Relaxed structures: R-3c Al2O3(01-12) on Pnma GeSe(100)

3 cells of Al2O3(01-12) on 4 of GeSe(100), with [2-1-10] along [001]; the film is strained by −1.3% and −3.8% in the plane and +2.4% along its normal. The learned potential PET-MAD placed the film on the substrate, for up to three pairs of terminations. DFT then relaxed up to 6 Å on each side of the interface, with the rest of the substrate held and the rest of the film rigid, and the same atoms of each slab alone.

The interface (60 Al, 40 Ge, 90 O and 40 Se atoms), relaxed in r2SCAN+rVV10:
230
Lattice="0 4.5711 0 -15.1417 0 0 0 0 57.6" pbc="T T F"
Ge -12.308 2.819 6.935
Ge -8.523 2.819 6.935
Ge -4.737 2.819 6.935
Ge -0.952 2.819 6.935
Se -14.198 4.536 7.147
Se -10.413 4.536 7.147
Se -6.628 4.536 7.147
Se -2.842 4.536 7.147
Se -12.305 2.262 9.407
Se -8.519 2.262 9.407
Se -4.734 2.262 9.407
Se -0.948 2.262 9.407
Ge -14.198 0.552 9.623
Ge -10.412 0.552 9.623
Ge -6.627 0.552 9.623
Ge -2.841 0.552 9.623
Ge -12.303 4.04 12.451
Ge -8.517 4.04 12.451
Ge -4.732 4.04 12.451
Ge -0.946 4.04 12.451
Se -14.195 2.337 12.719
Se -10.41 2.337 12.719
Se -6.625 2.337 12.719
Se -2.839 2.337 12.719
Se -12.303 0.052 14.947
Se -8.517 0.052 14.947
Se -4.732 0.052 14.947
Se -0.946 0.052 14.947
Ge -14.195 1.754 15.215
Ge -10.41 1.754 15.215
Ge -6.625 1.754 15.215
Ge -2.839 1.754 15.215
Ge -12.303 2.817 17.903
Ge -8.517 2.817 17.903
Ge -4.732 2.817 17.903
Ge -0.946 2.817 17.903
Se -14.195 4.519 18.171
Se -10.41 4.519 18.171
Se -6.625 4.519 18.171
Se -2.839 4.519 18.171
Se -12.303 2.234 20.399
Se -8.517 2.234 20.399
Se -4.732 2.234 20.399
Se -0.946 2.234 20.399
Ge -14.195 0.531 20.667
Ge -10.41 0.531 20.667
Ge -6.625 0.531 20.667
Ge -2.839 0.531 20.667
Ge -12.303 4.04 23.355
Ge -8.517 4.04 23.355
Ge -4.732 4.04 23.355
Ge -0.946 4.04 23.355
Se -14.195 2.337 23.623
Se -10.41 2.337 23.623
Se -6.625 2.337 23.623
Se -2.839 2.337 23.623
Se -12.303 0.052 25.851
Se -8.517 0.052 25.851
Se -4.732 0.052 25.851
Se -0.946 0.052 25.851
Ge -14.195 1.754 26.119
Ge -10.41 1.754 26.119
Ge -6.625 1.754 26.119
Ge -2.839 1.754 26.119
Ge -12.264 2.863 28.918
Ge -0.927 2.852 28.859
Ge -4.719 2.848 29.034
Se -14.159 4.568 28.985
Ge -8.469 2.867 29.13
Se -2.836 4.566 29.087
Se -10.356 0.006 29.222
Se -6.604 0.007 29.268
Se -0.892 2.29 31.349
Se -12.342 2.279 31.424
Ge -14.201 0.496 31.496
Ge -2.736 0.514 31.586
Se -4.639 2.26 31.553
Ge -10.478 0.563 31.701
Se -8.507 2.228 31.69
Ge -6.542 0.562 31.785
O -14.197 0.583 34.307
O -9.125 0.557 34.346
O -4.097 0.555 34.325
O -11.654 1.405 34.341
O -6.607 1.421 34.325
O -1.587 1.405 34.318
Al -13.302 2.04 34.714
Al -3.235 2.031 34.724
Al -8.271 2.056 34.664
Al -10.778 4.504 34.716
Al -5.744 4.508 34.716
Al -0.701 4.52 34.725
O -14.788 3.018 35.291
O -9.741 3.008 35.304
O -4.695 3.006 35.316
O -12.266 3.539 35.298
O -7.214 3.542 35.3
O -2.172 3.536 35.302
Al -11.167 2.142 36.09
Al -6.14 2.148 36.093
Al -1.085 2.153 36.084
Al -13.695 4.401 36.088
Al -8.646 4.412 36.087
Al -3.61 4.398 36.091
O -10.413 0.544 36.51
O -5.366 0.548 36.505
O -0.316 0.552 36.498
O -12.94 1.432 36.502
O -7.884 1.439 36.5
O -2.842 1.428 36.506
O -11.251 2.837 37.818
O -6.201 2.839 37.822
O -1.155 2.84 37.814
O -13.774 3.712 37.815
O -8.723 3.716 37.819
O -3.677 3.713 37.821
Al -12.986 2.126 38.193
Al -7.941 2.127 38.191
Al -2.894 2.126 38.194
Al -10.461 4.423 38.194
Al -5.418 4.426 38.195
Al -0.369 4.426 38.192
O -11.905 0.72 38.939
O -6.856 0.722 38.941
O -1.808 0.722 38.938
O -14.428 1.259 38.937
O -9.38 1.261 38.94
O -4.332 1.259 38.94
Al -10.82 2.123 39.677
Al -5.772 2.123 39.677
Al -0.725 2.123 39.677
Al -13.342 4.428 39.676
Al -8.295 4.428 39.676
Al -3.248 4.428 39.676
O -12.561 2.835 40.025
O -7.514 2.835 40.025
O -2.466 2.835 40.025
O -15.084 3.716 40.023
O -10.036 3.716 40.023
O -4.989 3.716 40.023
O -13.422 0.551 41.39
O -8.375 0.551 41.39
O -3.328 0.551 41.39
O -10.897 1.43 41.391
O -5.85 1.43 41.391
O -0.803 1.43 41.391
Al -12.639 2.142 41.74
Al -7.591 2.142 41.74
Al -2.544 2.142 41.74
Al -10.113 4.409 41.739
Al -5.066 4.409 41.739
Al -0.019 4.409 41.739
O -14.078 3.006 42.485
O -9.031 3.006 42.485
O -3.984 3.006 42.485
O -11.556 3.545 42.485
O -6.508 3.545 42.485
O -1.461 3.545 42.485
Al -10.471 2.142 43.23
Al -5.424 2.142 43.23
Al -0.377 2.142 43.23
Al -12.995 4.409 43.232
Al -7.948 4.409 43.232
Al -2.901 4.409 43.232
O -14.737 0.55 43.58
O -9.689 0.55 43.58
O -4.642 0.55 43.58
O -12.212 1.431 43.578
O -7.165 1.431 43.578
O -2.118 1.431 43.578
O -10.551 2.836 44.945
O -5.504 2.836 44.945
O -0.457 2.836 44.945
O -13.073 3.716 44.946
O -8.026 3.716 44.946
O -2.979 3.716 44.946
Al -12.289 2.123 45.293
Al -7.242 2.123 45.293
Al -2.195 2.123 45.293
Al -14.815 4.428 45.294
Al -9.767 4.428 45.294
Al -4.72 4.428 45.294
O -11.207 0.72 46.039
O -6.159 0.72 46.039
O -1.112 0.72 46.039
O -13.731 1.259 46.039
O -8.684 1.259 46.039
O -3.637 1.259 46.039
Al -10.125 2.124 46.784
Al -5.078 2.124 46.784
Al -0.031 2.124 46.784
Al -12.648 4.426 46.784
Al -7.601 4.426 46.784
Al -2.553 4.426 46.784
O -11.861 2.84 47.154
O -6.813 2.84 47.154
O -1.766 2.84 47.154
O -14.384 3.709 47.153
O -9.336 3.709 47.153
O -4.289 3.709 47.153
O -12.703 0.555 48.468
O -7.656 0.555 48.468
O -2.609 0.555 48.468
O -10.18 1.426 48.468
O -5.133 1.426 48.468
O -0.086 1.426 48.468
Al -11.94 2.159 48.89
Al -6.893 2.159 48.89
Al -1.845 2.159 48.89
Al -14.463 4.393 48.889
Al -9.416 4.393 48.889
Al -4.368 4.393 48.889
O -13.375 3.011 49.678
O -8.328 3.011 49.678
O -3.281 3.011 49.678
O -10.852 3.54 49.676
O -5.805 3.54 49.676
O -0.758 3.54 49.676
Al -14.847 2.015 50.244
Al -9.8 2.015 50.244
Al -4.752 2.015 50.244
Al -12.323 4.538 50.244
Al -7.276 4.538 50.244
Al -2.229 4.538 50.244
O -13.964 0.563 50.662
O -8.917 0.563 50.662
O -3.869 0.563 50.662
O -11.44 1.419 50.661
O -6.393 1.419 50.661
O -1.346 1.419 50.661

The strained slab of R-3c Al2O3(01-12) alone (60 Al and 90 O atoms), relaxed in r2SCAN+rVV10:
150
Lattice="0 4.5711 0 -15.1417 0 0 0 0 30.24" pbc="T T F"
O -14.193 0.563 6.948
O -9.145 0.563 6.948
O -4.098 0.563 6.948
O -11.669 1.42 6.948
O -6.622 1.42 6.948
O -1.575 1.419 6.948
Al -13.313 2.018 7.36
Al -8.266 2.018 7.36
Al -3.219 2.018 7.36
Al -10.79 4.536 7.36
Al -5.742 4.536 7.36
Al -0.695 4.536 7.36
O -14.784 3.012 7.934
O -9.736 3.012 7.934
O -4.689 3.012 7.934
O -12.26 3.542 7.934
O -7.213 3.542 7.934
O -2.166 3.543 7.934
Al -11.175 2.157 8.715
Al -6.128 2.158 8.715
Al -1.081 2.157 8.715
Al -13.699 4.397 8.715
Al -8.652 4.397 8.715
Al -3.605 4.397 8.715
O -10.414 0.554 9.137
O -5.366 0.554 9.137
O -0.319 0.554 9.137
O -12.937 1.429 9.137
O -7.89 1.429 9.137
O -2.842 1.429 9.137
O -11.251 2.841 10.448
O -6.203 2.841 10.448
O -1.156 2.841 10.448
O -13.774 3.713 10.448
O -8.727 3.713 10.448
O -3.679 3.713 10.448
Al -12.987 2.127 10.824
Al -7.94 2.127 10.824
Al -2.893 2.127 10.824
Al -10.464 4.427 10.825
Al -5.416 4.427 10.825
Al -0.369 4.427 10.825
O -11.903 0.723 11.571
O -6.856 0.723 11.571
O -1.809 0.723 11.571
O -14.427 1.261 11.57
O -9.38 1.261 11.57
O -4.333 1.261 11.57
Al -10.82 2.125 12.307
Al -5.773 2.125 12.307
Al -0.726 2.125 12.307
Al -13.343 4.43 12.306
Al -8.296 4.43 12.306
Al -3.248 4.43 12.306
O -12.561 2.837 12.655
O -7.514 2.837 12.655
O -2.467 2.837 12.655
O -15.084 3.718 12.654
O -10.037 3.718 12.654
O -4.989 3.718 12.654
O -13.423 0.552 14.02
O -8.376 0.552 14.02
O -3.328 0.552 14.02
O -10.898 1.432 14.021
O -5.85 1.432 14.021
O -0.803 1.432 14.021
Al -12.639 2.144 14.37
Al -7.592 2.144 14.37
Al -2.544 2.144 14.37
Al -10.114 4.41 14.369
Al -5.066 4.41 14.369
Al -0.019 4.41 14.369
O -14.078 3.007 15.115
O -9.031 3.007 15.115
O -3.984 3.007 15.115
O -11.556 3.547 15.115
O -6.509 3.547 15.115
O -1.461 3.547 15.115
Al -10.471 2.144 15.86
Al -5.424 2.144 15.86
Al -0.377 2.144 15.86
Al -12.996 4.41 15.862
Al -7.949 4.41 15.862
Al -2.901 4.41 15.862
O -14.737 0.551 16.21
O -9.69 0.551 16.21
O -4.643 0.551 16.21
O -12.213 1.432 16.208
O -7.165 1.432 16.208
O -2.118 1.432 16.208
O -10.551 2.838 17.575
O -5.504 2.838 17.575
O -0.457 2.838 17.575
O -13.073 3.717 17.576
O -8.026 3.717 17.576
O -2.979 3.717 17.576
Al -12.29 2.125 17.923
Al -7.242 2.125 17.923
Al -2.195 2.125 17.923
Al -14.815 4.429 17.924
Al -9.768 4.429 17.924
Al -4.72 4.429 17.924
O -11.207 0.722 18.669
O -6.16 0.722 18.669
O -1.112 0.722 18.669
O -13.732 1.261 18.669
O -8.684 1.261 18.669
O -3.637 1.261 18.669
Al -10.125 2.126 19.414
Al -5.078 2.126 19.414
Al -0.031 2.126 19.414
Al -12.648 4.428 19.414
Al -7.601 4.428 19.414
Al -2.554 4.428 19.414
O -11.861 2.842 19.784
O -6.814 2.842 19.784
O -1.766 2.842 19.784
O -14.384 3.71 19.783
O -9.337 3.71 19.783
O -4.29 3.71 19.783
O -12.703 0.556 21.098
O -7.656 0.556 21.098
O -2.609 0.556 21.098
O -10.181 1.427 21.099
O -5.133 1.427 21.099
O -0.086 1.427 21.099
Al -11.94 2.161 21.52
Al -6.893 2.161 21.52
Al -1.846 2.161 21.52
Al -14.463 4.395 21.519
Al -9.416 4.395 21.519
Al -4.369 4.395 21.519
O -13.376 3.012 22.308
O -8.328 3.012 22.308
O -3.281 3.012 22.308
O -10.853 3.542 22.306
O -5.805 3.542 22.306
O -0.758 3.542 22.306
Al -14.847 2.017 22.874
Al -9.8 2.017 22.874
Al -4.753 2.017 22.874
Al -12.323 4.54 22.874
Al -7.276 4.54 22.874
Al -2.229 4.54 22.874
O -13.964 0.565 23.292
O -8.917 0.565 23.292
O -3.87 0.565 23.292
O -11.441 1.421 23.291
O -6.393 1.421 23.291
O -1.346 1.421 23.291
